Relaxed point defects in In7ScO12 (C2/c)

Each is one defect in a periodic cell, named by the atoms that it adds and removes. Nearby atoms may have rearranged, and its site needn't be the most stable one. Unless it was free, the lattice is the bulk crystal's, which may come from another functional.

O in place of one In atom (In27O49Sc4, charge -5), loosely relaxed in r2SCAN:
80
Lattice="7.1515 0 -7.1663 -7.1547 0 -7.1639 0 10.125 0" pbc="T T T"
In 1.484 7.635 -12.798
O 0.497 1.284 -12.715
O -0.357 8.746 -12.678
O 0.023 5.996 -12.411
O -1.975 3.804 -11.059
O 1.974 8.783 -11.062
In 0.172 0.128 -10.975
O -1.814 0.683 -10.821
O 1.578 4.128 -10.84
In 3.535 5.066 -10.767
O 2.326 1.466 -10.482
In -0.335 5.053 -10.53
O -2.044 6.518 -10.521
In -1.88 2.352 -9.473
O 0.068 1.41 -9.27
O 3.809 3.666 -9.167
In 5.095 7.637 -9.213
O -0.092 9.014 -9.205
O -3.924 1.357 -9.091
O 3.24 6.413 -9.078
O -3.403 8.665 -9.124
In 1.635 2.834 -9.011
In 1.765 7.97 -8.987
O 0.318 6.408 -8.887
O 3.595 9.166 -8.853
O -0.434 3.85 -8.762
O -3.601 4.197 -8.847
In -1.582 7.61 -8.763
In 5.568 2.523 -8.663
In -3.356 0.024 -7.46
Sc 0.004 0.247 -7.546
O 5.192 0.834 -7.482
O 1.796 1.377 -7.467
O -5.563 6.399 -7.502
O 5.547 6.51 -7.473
O -1.741 1.499 -7.44
In 3.815 5.008 -7.433
O 1.885 4.121 -7.157
In -0.048 5.102 -7.178
O -2.009 6.098 -7.226
O -5.239 9.153 -7.155
In 7.097 0.061 -7.143
Sc 7.075 4.996 -7.144
In -3.873 5.091 -6.975
O 1.557 8.775 -6.969
In 3.368 0.07 -6.892
O -5.574 3.678 -6.907
O 5.497 3.818 -6.95
O -1.656 8.86 -6.928
O -3.588 0.876 -5.552
In 1.524 2.521 -5.639
O 3.477 5.97 -5.572
O 0.216 6.51 -5.564
O -0.35 3.753 -5.466
O -0.009 0.94 -5.357
In -1.804 2.169 -5.424
In 5.332 7.234 -5.411
In -1.819 7.347 -5.434
O 3.838 8.7 -5.354
O -3.262 3.752 -5.318
O 3.046 1.275 -5.154
In -5.084 2.516 -5.162
O -3.888 6.511 -5.235
In 1.996 7.601 -5.229
O 1.939 3.69 -3.893
O -1.899 8.82 -3.944
In 0.234 5.091 -3.835
O 1.548 9.1 -3.688
Sc -3.555 0.027 -3.598
Sc 3.608 4.981 -3.637
O -1.663 6.069 -3.573
In 3.482 10.09 -3.639
In -0.239 0.061 -3.41
O -1.913 1.451 -3.355
O 1.894 6.401 -3.315
O -0.054 4.157 -1.966
In 1.807 2.916 -1.825
In 1.723 7.909 -1.823
O 0.354 1.376 -1.742
O -0.287 8.743 -1.674

O in place of one In atom (In27O49Sc4, charge +2, atomic moments summing to 2.6 μB), loosely relaxed in r2SCAN:
80
Lattice="7.1515 0 -7.1663 -7.1547 0 -7.1639 0 10.125 0" pbc="T T T"
O 0.25 1.339 -12.714
O -0.275 8.642 -12.623
O 0.199 5.773 -12.196
O -2.131 3.688 -11.107
In 0.237 -0.001 -10.972
O 1.422 4.291 -10.954
O 0.248 5.043 -11.009
O 2.001 8.787 -11.009
O -1.638 0.963 -10.713
O 1.931 1.455 -10.484
O -2.112 6.565 -10.493
In -2.112 2.56 -9.28
O 3.768 3.666 -9.169
In 5.119 7.622 -9.153
O -3.269 8.646 -9.141
O -0.036 9.214 -9.093
O -3.905 1.316 -9.048
O 3.288 6.416 -9.028
In 1.812 2.818 -8.895
In -5.372 7.902 -8.945
In 1.789 7.952 -8.937
O -3.571 4.137 -8.792
O 3.619 9.209 -8.814
In 5.572 2.511 -8.725
O -0.267 3.467 -8.656
O 0.331 6.443 -8.733
In -1.472 7.577 -8.674
O 1.648 1.298 -7.485
O -1.542 1.501 -7.483
In 3.8 5.056 -7.379
O -5.585 6.394 -7.39
O 5.612 6.446 -7.351
In -3.285 10.117 -7.447
Sc 0.022 0.002 -7.153
O 5.194 0.954 -7.22
O -1.973 6.039 -7.182
In 7.13 10.091 -7.182
O 1.934 4.069 -7.1
In 0.001 5.101 -7.144
O -5.178 9.18 -7.146
O -5.593 3.632 -6.906
O 5.474 3.723 -6.874
In -3.854 5.068 -6.906
O 1.584 8.729 -6.873
In 3.314 10.118 -6.916
O -1.636 8.847 -6.835
O -3.58 0.908 -5.556
In 1.516 2.515 -5.591
In -5.494 7.694 -5.618
O -0.353 3.744 -5.465
O 3.494 5.998 -5.507
O 0.26 6.496 -5.5
In -1.794 2.203 -5.364
In 5.338 2.187 -5.39
In 5.305 7.249 -5.389
In -1.766 7.303 -5.361
In -5.109 2.412 -5.264
O 3.89 8.786 -5.277
O 0.026 0.938 -5.235
O 3.28 1.401 -5.217
O -3.354 3.711 -5.204
O -3.834 6.486 -5.184
In 2.016 7.601 -5.115
O -1.945 8.831 -3.901
O 1.927 3.643 -3.839
In 0.249 5.077 -3.82
Sc -3.548 0.018 -3.567
Sc 3.533 5.015 -3.59
In -3.479 5.117 -3.567
O 1.627 9.148 -3.614
In 3.568 10.113 -3.59
O -1.595 6.084 -3.491
In -0.248 0 -3.352
O -2 1.429 -3.314
O 1.922 6.37 -3.221
O -0.097 4.124 -1.943
In 1.769 2.856 -1.812
O 0.3 1.339 -1.7
O -0.27 8.699 -1.628
Sc -0.017 4.985 -0.108

O in place of one In atom (In27O49Sc4, charge -2, atomic moments summing to 0.9 μB), loosely relaxed in r2SCAN:
80
Lattice="7.1515 0 -7.1663 -7.1547 0 -7.1639 0 10.125 0" pbc="T T T"
Sc 0.02 4.996 -14.258
O 0.274 1.401 -12.69
O -0.296 8.728 -12.62
In -1.86 7.253 -12.451
O 0.065 6.136 -12.241
O 0.084 4.732 -12.101
O -2.286 3.592 -11.103
In 0.262 0.006 -10.973
O 2.01 8.73 -10.997
O 1.752 4.042 -10.835
In -3.578 0.007 -10.727
Sc 3.579 0.011 -10.714
O -1.624 0.931 -10.704
Sc -3.521 5.086 -10.716
In 3.59 5.058 -10.73
O -2.225 6.635 -10.481
O 1.943 1.306 -10.402
In -2.014 2.601 -9.234
O -3.893 1.365 -9.057
O 3.84 3.643 -9.097
In 5.126 7.58 -9.141
O -3.311 8.74 -9.063
O -0.045 9.245 -9.092
In 1.702 2.91 -8.981
O 3.292 6.416 -9.017
In -5.346 7.908 -8.936
In 1.782 7.948 -8.91
O -3.543 4.173 -8.791
In -1.511 7.549 -8.75
O 3.63 9.195 -8.788
O 0.333 6.535 -8.651
O -0.272 3.501 -8.625
O 1.63 1.333 -7.499
In -3.302 0.011 -7.406
O -1.626 1.383 -7.434
In 3.824 5.05 -7.377
O -5.525 6.385 -7.418
O 5.594 6.457 -7.342
Sc -0.013 0.011 -7.181
O 5.199 0.962 -7.205
In -0.023 5.056 -7.227
O -1.98 6.044 -7.19
In 7.138 10.123 -7.152
O 1.961 4.092 -7.092
O -5.206 9.182 -7.109
In 3.286 0.025 -6.915
O -5.515 3.592 -6.934
O 5.49 3.717 -6.855
In -3.818 5.053 -6.912
O -1.627 8.804 -6.819
O 1.577 8.757 -6.844
In 1.529 2.55 -5.617
In -5.525 7.661 -5.609
O -3.629 0.903 -5.491
O -0.335 3.72 -5.458
O 3.47 6.008 -5.527
O 0.253 6.464 -5.504
In -1.778 2.165 -5.395
In 5.338 2.197 -5.357
In -1.763 7.265 -5.371
O -3.215 3.714 -5.301
O 3.875 8.809 -5.279
O 0.044 0.922 -5.225
O 3.257 1.386 -5.216
O -3.834 6.484 -5.189
In -5.1 2.523 -5.129
In 2.01 7.582 -5.115
O -1.935 8.796 -3.878
O 1.915 3.665 -3.839
In 0.242 5.056 -3.807
O 1.624 9.155 -3.608
O -1.63 6.037 -3.494
O -1.985 1.408 -3.3
In -0.255 10.12 -3.339
O 1.872 6.389 -3.224
O -0.066 4.145 -1.882
In 1.803 2.899 -1.82
O 0.317 1.34 -1.693
O -0.269 8.702 -1.611
In -1.543 2.54 -1.547

O in place of one In atom (In27O49Sc4, charge -4, atomic moments summing to 0.9 μB), loosely relaxed in r2SCAN:
80
Lattice="7.1515 0 -7.1663 -7.1547 0 -7.1639 0 10.125 0" pbc="T T T"
In 1.492 7.621 -12.814
O 0.48 1.285 -12.731
O -0.353 8.758 -12.664
O 0.03 6.003 -12.42
O 1.997 8.755 -11.075
In 0.25 0.091 -11.012
O -1.97 3.823 -11.041
O 1.579 4.113 -10.847
In 3.542 5.061 -10.769
O -1.74 0.822 -10.745
O 2.224 1.415 -10.472
In -0.322 5.059 -10.542
O -2.041 6.521 -10.527
In -1.973 2.495 -9.356
O -0.044 1.349 -9.279
O 3.794 3.647 -9.169
In 5.098 7.628 -9.218
O -0.092 9.001 -9.231
O -3.928 1.365 -9.099
O 3.243 6.399 -9.077
O -3.375 8.703 -9.142
In 1.646 2.852 -9.019
In 1.765 7.948 -8.998
O 0.318 6.393 -8.887
O 3.581 9.154 -8.861
O -0.374 3.823 -8.757
O -3.572 4.169 -8.84
In -1.584 7.594 -8.767
In 5.566 2.523 -8.657
In -3.373 0.029 -7.45
Sc -0.053 0.178 -7.5
O 5.178 0.819 -7.497
O 1.7 1.362 -7.507
O -5.547 6.398 -7.517
O 5.549 6.518 -7.471
O -1.758 1.504 -7.414
In 3.821 5.008 -7.432
In 7.088 0.053 -7.158
Sc 7.076 5.004 -7.153
In -0.022 5.105 -7.166
O -1.995 6.084 -7.23
O -5.24 9.152 -7.162
O 1.902 4.1 -7.142
O 5.499 3.82 -6.952
In -3.869 5.087 -6.969
O 1.553 8.774 -6.969
In 3.347 0.055 -6.932
O -5.571 3.68 -6.916
O -1.659 8.854 -6.928
In 1.524 2.512 -5.636
O 3.478 5.992 -5.577
O 0.228 6.518 -5.558
O -3.603 0.878 -5.536
O -0.343 3.75 -5.465
In -1.804 2.176 -5.398
In 5.337 7.24 -5.415
In -1.818 7.332 -5.429
O -0.002 0.933 -5.344
O -3.268 3.743 -5.313
O 3.86 8.739 -5.33
O 3.111 1.289 -5.206
In -5.096 2.516 -5.171
O -3.88 6.501 -5.24
In 2.005 7.619 -5.216
O 1.952 3.681 -3.894
O -1.906 8.818 -3.949
In 0.24 5.095 -3.836
Sc 3.605 4.999 -3.658
O 1.575 9.132 -3.685
Sc -3.552 0.022 -3.598
In 3.509 0.001 -3.641
O -1.66 6.063 -3.574
In -0.245 0.052 -3.399
O -1.934 1.446 -3.348
O 1.908 6.405 -3.314
O -0.056 4.157 -1.974
In 1.788 2.92 -1.826
In 1.74 7.92 -1.83
O 0.346 1.375 -1.743
O -0.281 8.733 -1.685

Sc in place of one O atom (In28O47Sc5, charge +1), loosely relaxed in r2SCAN:
80
Lattice="7.1515 0 -7.1663 -7.1547 0 -7.1639 0 10.125 0" pbc="T T T"
Sc 0 5.023 -14.302
O 0.231 1.394 -12.713
In 1.514 7.558 -12.685
O -0.341 8.744 -12.562
O 0.045 5.949 -12.38
In 1.999 2.544 -12.294
O -1.944 3.786 -11.081
In 0.279 0.047 -10.957
O 1.978 8.751 -11.008
In -3.229 9.954 -10.989
O 1.607 4.097 -10.791
Sc 3.531 0.036 -10.668
In 3.554 5.062 -10.729
O -1.587 1.076 -10.642
In -0.266 5.068 -10.479
O -2.023 6.555 -10.476
O 1.924 1.349 -10.396
In -2.086 2.594 -9.161
In 5.094 7.569 -9.198
O 3.85 3.648 -9.121
O -0.088 9.209 -9.108
Sc -5.225 0.224 -8.981
In 1.771 2.899 -8.954
O 3.24 6.41 -9.04
In 1.773 7.942 -8.957
O -3.396 8.925 -9.02
In -5.209 3.016 -8.946
O 0.311 6.412 -8.863
O -0.301 3.647 -8.781
O -3.441 4.312 -8.822
O 3.639 9.187 -8.808
In -1.539 7.598 -8.707
O 1.615 1.353 -7.502
O 5.607 6.457 -7.474
O -1.694 1.389 -7.438
In 3.825 5.049 -7.427
O -5.511 6.395 -7.376
O 5.147 1.049 -7.266
Sc 0.031 0.034 -7.215
In 0.008 5.062 -7.168
O -1.941 6.053 -7.2
O -5.27 9.335 -7.218
O 1.948 4.088 -7.114
In 6.885 10.024 -7.075
In 3.277 0.057 -6.996
In -3.138 9.951 -7.049
O -5.543 3.714 -6.855
O 5.529 3.766 -6.856
In -3.797 5.081 -6.869
O 1.566 8.756 -6.908
O -1.488 8.737 -6.776
In 1.56 2.532 -5.603
O 3.542 5.973 -5.552
O -0.313 3.704 -5.472
O 0.284 6.456 -5.527
O 3.921 8.71 -5.471
O -3.641 0.944 -5.411
In -1.797 2.22 -5.354
In 5.367 2.275 -5.382
In 5.383 7.15 -5.412
O 0.029 0.924 -5.28
O -3.268 3.72 -5.256
In -1.764 7.188 -5.338
O 3.34 1.386 -5.227
O -3.844 6.492 -5.18
In 2.048 7.558 -5.232
O 2.032 3.721 -3.912
O -2.049 8.76 -3.93
In 0.252 5.028 -3.837
Sc 3.606 5.079 -3.634
O 1.716 9.312 -3.552
O -1.614 5.999 -3.498
In -0.42 10.034 -3.511
O 1.94 6.4 -3.356
O -1.983 1.408 -3.307
O 0.03 4.103 -1.928
In 1.752 7.654 -1.786
O 0.283 1.259 -1.737
O -0.214 8.7 -1.703
In -1.518 2.581 -1.589

Sc in place of one O atom (In28O47Sc5, charge +3), loosely relaxed in r2SCAN:
80
Lattice="7.1515 0 -7.1663 -7.1547 0 -7.1639 0 10.125 0" pbc="T T T"
In 1.27 7.416 -12.777
O 0.26 1.448 -12.717
O -0.356 8.791 -12.663
O -0.112 5.907 -12.453
In 1.977 2.631 -12.326
O -1.938 3.806 -11.143
O 2.058 8.812 -11.123
In 0.228 0.042 -11.037
O 1.606 4.193 -10.845
O -1.691 1.016 -10.749
In -0.3 5.116 -10.518
O -2.064 6.562 -10.488
Sc 3.584 0.317 -10.403
O 1.912 1.409 -10.444
In -1.979 2.609 -9.319
O 3.794 3.711 -9.194
O -0.088 9.223 -9.171
O 3.26 6.485 -9.125
O -3.362 8.974 -9.09
In 1.759 2.947 -8.992
In 1.755 7.976 -8.995
O -0.27 3.664 -8.852
O 0.275 6.459 -8.91
O -3.498 4.09 -8.848
O 3.616 9.242 -8.81
In 5.49 2.641 -8.721
In -1.613 7.669 -8.745
O -5.529 1.016 -8.619
Sc -3.731 0.395 -7.763
O 1.56 1.344 -7.578
O -1.886 1.372 -7.593
In 3.779 5.13 -7.461
O -5.577 6.395 -7.538
O 5.558 6.514 -7.502
Sc -0.07 0.016 -7.265
O 5.277 1.02 -7.341
In 0.015 5.047 -7.254
O -1.936 6.031 -7.258
In -7.083 0.035 -7.177
O 1.949 4.107 -7.158
In 3.28 0.067 -6.97
In -3.837 5.113 -6.986
O 1.523 8.762 -6.952
O -5.079 9.055 -6.982
O -5.586 3.738 -6.927
O 5.444 3.801 -6.889
O -1.696 8.757 -6.769
In 1.512 2.548 -5.685
O 3.517 6.009 -5.562
O 0.438 6.348 -5.597
O -3.642 0.902 -5.549
In -1.827 2.206 -5.475
O -0.35 3.713 -5.536
In -3.504 8.868 -5.543
O -0.026 0.94 -5.363
In 5.355 2.261 -5.438
In -1.473 7.067 -5.407
In 5.297 7.258 -5.429
O 3.881 8.817 -5.395
O 3.301 1.465 -5.32
O -3.29 3.758 -5.32
O -3.842 6.646 -5.288
In 2.065 7.597 -5.222
O -2.021 8.82 -3.976
O 2 3.647 -3.905
In 0.292 5.005 -3.853
In 3.567 0.007 -3.75
Sc 3.571 5.102 -3.657
O 1.641 9.128 -3.741
In -3.588 5.135 -3.639
O -1.571 6.04 -3.548
In -0.223 10.061 -3.523
O -1.813 1.437 -3.288
O 1.936 6.379 -3.265
In -2.023 7.645 -2.052
O -0.082 3.999 -1.989
In 1.809 3.031 -1.833
In 1.785 7.939 -1.842
O -0.246 8.854 -1.712
Sc -0.065 5.058 -0.066

Sc in place of one O atom (In28O47Sc5, charge +5), loosely relaxed in r2SCAN:
80
Lattice="7.1515 0 -7.1663 -7.1547 0 -7.1639 0 10.125 0" pbc="T T T"
In 1.269 7.413 -12.797
O 0.255 1.435 -12.706
O -0.36 8.793 -12.663
O -0.112 5.915 -12.462
In 1.967 2.639 -12.318
O -1.923 3.799 -11.134
O 2.037 8.812 -11.112
In 0.212 0.04 -11.027
O 1.61 4.205 -10.855
O -1.748 1.021 -10.713
In -0.283 5.14 -10.521
O -2.068 6.555 -10.492
Sc 3.581 0.358 -10.402
O 1.889 1.419 -10.445
In -1.922 2.645 -9.309
O 3.79 3.707 -9.205
O -0.106 9.229 -9.171
O 3.26 6.491 -9.127
O -3.369 8.977 -9.135
In 1.766 2.956 -8.987
In 1.755 7.984 -8.997
O -0.236 3.698 -8.854
O 0.273 6.476 -8.906
O -3.497 4.037 -8.846
In -1.62 7.667 -8.756
O 3.617 9.255 -8.822
In 5.481 2.644 -8.709
O -5.374 1.059 -8.583
Sc -3.672 0.344 -7.715
O 1.57 1.343 -7.572
O -1.905 1.414 -7.618
O -5.569 6.389 -7.558
In 3.779 5.138 -7.472
O 5.57 6.527 -7.515
Sc -0.069 0.016 -7.268
O 5.308 1.017 -7.338
In 0.033 5.059 -7.253
O -1.942 6.028 -7.274
In -7.058 0.032 -7.164
Sc 7.077 5.061 -7.236
O 1.96 4.106 -7.145
In 3.275 0.063 -6.987
In -3.833 5.103 -6.987
O 1.496 8.761 -6.953
O -5.068 9.043 -6.964
O -5.595 3.753 -6.911
O 5.435 3.802 -6.884
O -1.792 8.785 -6.782
In 1.513 2.543 -5.685
O 3.517 5.998 -5.564
O 0.411 6.364 -5.598
O -3.609 0.877 -5.498
In -1.821 2.219 -5.469
O -0.341 3.716 -5.54
In -3.542 8.849 -5.457
O -0.05 0.936 -5.374
In 5.345 2.259 -5.438
In -1.512 7.061 -5.43
In 5.296 7.244 -5.437
O 3.877 8.789 -5.448
O 3.297 1.43 -5.304
O -3.292 3.751 -5.319
O -3.851 6.646 -5.291
In 2.058 7.58 -5.239
O -2.006 8.803 -3.965
O 1.995 3.628 -3.887
In 0.282 4.998 -3.858
O 1.637 9.131 -3.757
In 3.589 10.051 -3.797
Sc 3.573 5.094 -3.663
In -3.591 5.141 -3.638
O -1.575 6.044 -3.562
In -0.239 10.044 -3.556
O -1.786 1.429 -3.258
O 1.929 6.372 -3.278
In -2.027 7.653 -2.054
O -0.101 3.997 -1.986
In 1.794 7.931 -1.857
In 1.785 3.064 -1.808
O -0.218 8.895 -1.711

Sc in place of one O atom (In28O47Sc5, charge +2, atomic moments summing to 0.7 μB), loosely relaxed in r2SCAN:
80
Lattice="7.1515 0 -7.1663 -7.1547 0 -7.1639 0 10.125 0" pbc="T T T"
Sc -0.008 5.025 -14.298
O 0.235 1.393 -12.706
In 1.513 7.548 -12.679
O -0.337 8.742 -12.567
O 0.038 5.953 -12.377
In 2.004 2.543 -12.292
O -1.938 3.781 -11.077
In 0.285 0.044 -10.957
O 1.98 8.748 -11.01
In -3.255 9.984 -10.987
O 1.61 4.099 -10.794
Sc 3.535 0.035 -10.666
In 3.555 5.063 -10.732
O -1.592 1.062 -10.648
In -0.261 5.068 -10.477
O -2.032 6.553 -10.47
O 1.927 1.348 -10.397
In -2.069 2.592 -9.163
In 5.096 7.571 -9.201
O 3.848 3.652 -9.121
O -0.086 9.208 -9.109
Sc -5.225 0.199 -8.969
In 1.775 2.9 -8.955
In -5.249 3.027 -8.952
O 3.242 6.412 -9.045
In 1.775 7.941 -8.958
O -3.399 8.934 -9.032
O 0.31 6.415 -8.863
O -0.293 3.649 -8.784
O -3.458 4.265 -8.818
O 3.64 9.185 -8.806
In -1.536 7.599 -8.709
O 1.62 1.351 -7.503
O 5.604 6.465 -7.47
O -1.684 1.394 -7.441
In 3.822 5.054 -7.43
O -5.511 6.389 -7.376
O 5.157 1.04 -7.264
Sc 0.036 0.034 -7.217
In 0.005 5.063 -7.171
O -1.947 6.05 -7.21
O -5.257 9.314 -7.21
O 1.947 4.093 -7.114
In -3.132 9.973 -7.061
In 6.899 10.033 -7.065
In 3.281 0.054 -6.994
O -5.547 3.7 -6.862
O 5.522 3.765 -6.856
In -3.796 5.065 -6.869
O 1.572 8.752 -6.905
O -1.506 8.736 -6.79
In 1.557 2.535 -5.61
O -0.313 3.705 -5.479
O 3.543 5.969 -5.548
O 0.281 6.461 -5.53
O -3.632 0.942 -5.41
In -1.794 2.222 -5.352
In 5.37 2.275 -5.384
In 5.379 7.153 -5.408
O 3.917 8.715 -5.443
O 0.028 0.922 -5.279
O -3.267 3.717 -5.252
In -1.769 7.187 -5.345
O 3.341 1.395 -5.235
O -3.845 6.489 -5.188
In 2.052 7.549 -5.237
O 2.021 3.711 -3.902
O -2.036 8.763 -3.934
In 0.243 5.029 -3.847
Sc 3.607 5.071 -3.637
O -1.616 6.006 -3.505
O 1.716 9.312 -3.546
In -0.418 10.046 -3.508
O 1.94 6.398 -3.356
O -1.973 1.41 -3.297
O 0.01 4.118 -1.93
In 1.736 7.644 -1.786
O 0.323 1.288 -1.718
O -0.213 8.719 -1.699
In -1.527 2.584 -1.583

Sc in place of one O atom (In28O47Sc5, charge +4, atomic moments summing to 0.7 μB), loosely relaxed in r2SCAN:
80
Lattice="7.1515 0 -7.1663 -7.1547 0 -7.1639 0 10.125 0" pbc="T T T"
In 1.254 7.404 -12.793
O 0.255 1.442 -12.712
O -0.362 8.793 -12.665
O -0.119 5.901 -12.46
In 1.971 2.634 -12.324
O -1.932 3.801 -11.139
O 2.036 8.806 -11.118
In 0.212 0.039 -11.032
O 1.61 4.199 -10.849
O -1.728 1.019 -10.724
In -0.291 5.127 -10.52
O -2.064 6.553 -10.492
Sc 3.581 0.357 -10.399
O 1.892 1.414 -10.443
In -1.939 2.636 -9.314
O 3.793 3.708 -9.2
O -0.1 9.229 -9.169
O 3.261 6.489 -9.127
O -3.361 8.968 -9.122
In 1.763 2.955 -8.988
In 1.756 7.981 -8.998
O -0.249 3.688 -8.85
O 0.274 6.471 -8.908
O -3.496 4.056 -8.846
In -1.616 7.666 -8.752
O 3.613 9.252 -8.823
In 5.483 2.642 -8.712
O -5.391 1.04 -8.59
Sc -3.667 0.344 -7.724
O 1.566 1.345 -7.576
O -1.893 1.404 -7.604
O -5.572 6.388 -7.551
In 3.78 5.134 -7.468
O 5.564 6.521 -7.512
Sc -0.065 0.015 -7.266
O 5.295 1.017 -7.338
In 0.027 5.061 -7.251
O -1.941 6.034 -7.266
In -7.057 0.036 -7.171
O 1.955 4.108 -7.151
Sc 7.079 5.058 -7.237
In 3.281 0.065 -6.981
In -3.837 5.105 -6.988
O 1.508 8.764 -6.952
O -5.073 9.039 -6.971
O -5.595 3.745 -6.918
O 5.439 3.8 -6.886
O -1.766 8.788 -6.782
In 1.513 2.548 -5.686
O 3.515 5.999 -5.562
O 0.422 6.362 -5.596
O -3.624 0.887 -5.509
In -1.823 2.215 -5.468
O -0.345 3.718 -5.539
In -3.536 8.856 -5.484
O -0.037 0.94 -5.372
In 5.349 2.259 -5.438
In -1.494 7.07 -5.422
In 5.296 7.247 -5.436
O 3.878 8.798 -5.426
O 3.297 1.447 -5.311
O -3.293 3.753 -5.322
O -3.85 6.644 -5.289
In 2.062 7.587 -5.23
O -2.011 8.804 -3.972
O 1.996 3.634 -3.892
In 0.286 5.005 -3.855
In 3.573 10.085 -3.781
Sc 3.571 5.095 -3.662
O 1.638 9.132 -3.748
In -3.587 5.136 -3.638
O -1.576 6.043 -3.557
In -0.24 10.043 -3.552
O -1.797 1.437 -3.275
O 1.934 6.378 -3.273
In -2.023 7.652 -2.053
O -0.095 3.999 -1.989
In 1.792 3.051 -1.816
In 1.787 7.937 -1.848
O -0.231 8.884 -1.712

In in place of one O atom (In29O47Sc4, charge +1), loosely relaxed in r2SCAN:
80
Lattice="7.1515 0 -7.1663 -7.1547 0 -7.1639 0 10.125 0" pbc="T T T"
O 0.247 1.413 -12.715
In 1.528 7.58 -12.741
In -1.754 7.161 -12.574
O -0.324 8.771 -12.616
O 0.066 5.977 -12.389
In 2.01 2.547 -12.308
O -1.933 3.767 -11.062
In 0.308 0.039 -10.984
O 2.003 8.747 -11.047
In -3.178 9.864 -10.984
O 1.622 4.093 -10.807
In 3.558 5.069 -10.751
Sc 3.563 0.036 -10.689
O -1.581 1.05 -10.639
In -0.237 5.061 -10.5
O -1.99 6.505 -10.489
O 1.943 1.349 -10.41
In -1.994 2.574 -9.168
In 5.09 7.59 -9.211
O 3.843 3.668 -9.126
O 3.25 6.415 -9.054
O -0.042 9.208 -9.124
In -4.829 0.659 -8.998
In 1.804 2.887 -8.957
In 1.792 7.954 -8.977
O -3.261 8.785 -9.023
O 0.346 6.395 -8.873
O -0.251 3.641 -8.785
O -3.467 4.144 -8.808
O 3.634 9.203 -8.827
In -1.483 7.571 -8.722
O -1.707 1.341 -7.465
O 1.641 1.349 -7.497
O -5.509 6.422 -7.456
O 5.571 6.476 -7.46
In 3.818 5.061 -7.423
O 5.163 1.033 -7.252
O -5.234 9.336 -7.278
Sc 0.06 0.027 -7.214
In 0.029 5.047 -7.168
O -1.925 6.023 -7.221
O 1.964 4.073 -7.094
Sc 7.115 5.098 -7.132
In 6.977 10.075 -7.142
In 3.297 0.048 -6.991
In -3.112 9.834 -7.003
O -5.581 3.751 -6.863
In -3.796 5.094 -6.896
O 1.59 8.745 -6.907
O 5.523 3.772 -6.846
O -1.412 8.704 -6.78
In 1.569 2.512 -5.586
O -0.31 3.699 -5.473
O 3.541 5.955 -5.524
O 0.298 6.459 -5.544
O 3.931 8.685 -5.487
O -3.635 0.938 -5.443
In -1.793 2.205 -5.371
In 5.367 2.261 -5.383
O 0.038 0.917 -5.274
O -3.27 3.718 -5.287
In -1.756 7.191 -5.345
O 3.35 1.362 -5.198
O -3.841 6.498 -5.216
In 2.054 7.558 -5.211
O -2.003 8.803 -3.963
O 1.997 3.725 -3.875
In 0.237 5.079 -3.868
Sc 3.616 5.087 -3.623
O -1.631 6.03 -3.527
O 1.755 9.33 -3.486
In -0.346 10.074 -3.44
O -1.977 1.422 -3.314
O 1.949 6.417 -3.305
O -0.102 4.208 -1.942
In 1.74 3.217 -1.776
In 1.757 7.831 -1.806
O 0.286 1.317 -1.723
O -0.282 8.704 -1.692
In -1.563 2.571 -1.574

In in place of one O atom (In29O47Sc4, charge +3), loosely relaxed in r2SCAN:
80
Lattice="7.1515 0 -7.1663 -7.1547 0 -7.1639 0 10.125 0" pbc="T T T"
O 0.313 1.415 -12.687
In 1.579 7.596 -12.739
O -0.313 8.77 -12.572
O 0.044 5.996 -12.474
In -1.808 7.27 -12.467
In 2.257 2.437 -12.011
O -1.959 3.758 -11.069
O 2.002 8.719 -10.998
In 0.261 10.107 -10.933
O 1.664 4.087 -10.767
Sc -3.544 5.14 -10.752
In -3.521 10.076 -10.753
O -1.595 0.98 -10.708
In -0.236 5.063 -10.541
O -1.96 6.477 -10.466
O 1.966 1.271 -10.308
In -2.002 2.528 -9.18
In 5.064 7.643 -9.25
O -3.855 1.304 -9.1
O 3.856 3.701 -9.065
O 3.24 6.433 -9.077
O -3.278 8.706 -9.095
O -0.05 9.203 -9.073
In -5.313 7.951 -8.967
In 1.76 2.883 -8.906
O 0.331 6.406 -8.888
In 1.776 7.962 -8.93
In 5.536 2.527 -8.778
O -0.276 3.666 -8.815
O -3.606 4.096 -8.808
O 3.64 9.218 -8.795
In -1.51 7.608 -8.707
O 1.63 1.323 -7.491
O -5.461 6.352 -7.503
O -1.601 1.395 -7.435
In 3.753 5.138 -7.412
O 5.435 6.609 -7.43
In -3.322 10.104 -7.383
O 5.209 1.01 -7.185
In -0.003 5.081 -7.183
O -1.932 6.04 -7.242
Sc -0.007 10.111 -7.155
O 1.937 4.116 -7.123
O -5.223 9.134 -7.103
In 7.065 9.979 -7.138
In -6.429 2.907 -6.967
In -3.767 5.092 -6.955
In 3.304 0.013 -6.919
O 5.808 3.717 -6.855
O 1.591 8.728 -6.885
O -1.635 8.805 -6.825
In 1.511 2.523 -5.689
O -3.564 0.881 -5.461
O -0.331 3.73 -5.473
O 3.545 5.999 -5.512
O 0.275 6.489 -5.543
In -1.745 2.165 -5.401
In -1.765 7.262 -5.389
In 5.259 2.203 -5.319
O -3.261 3.726 -5.321
O 3.896 8.79 -5.285
O 0.069 0.929 -5.219
O 3.265 1.413 -5.188
O -3.822 6.47 -5.234
In 2.026 7.612 -5.136
O 2.037 3.761 -4.052
In 0.263 5.107 -3.858
O -1.925 8.794 -3.925
In -3.566 5.105 -3.582
O 1.645 9.179 -3.618
Sc -3.547 10.055 -3.551
O -1.611 6.03 -3.497
In -0.245 10.083 -3.373
O -1.935 1.387 -3.31
O 1.944 6.409 -3.254
In 1.921 2.796 -2.262
O 0.088 4.118 -1.913
O -0.27 8.699 -1.656
O 0.368 1.444 -1.507
Sc -0.125 5.481 -0.173
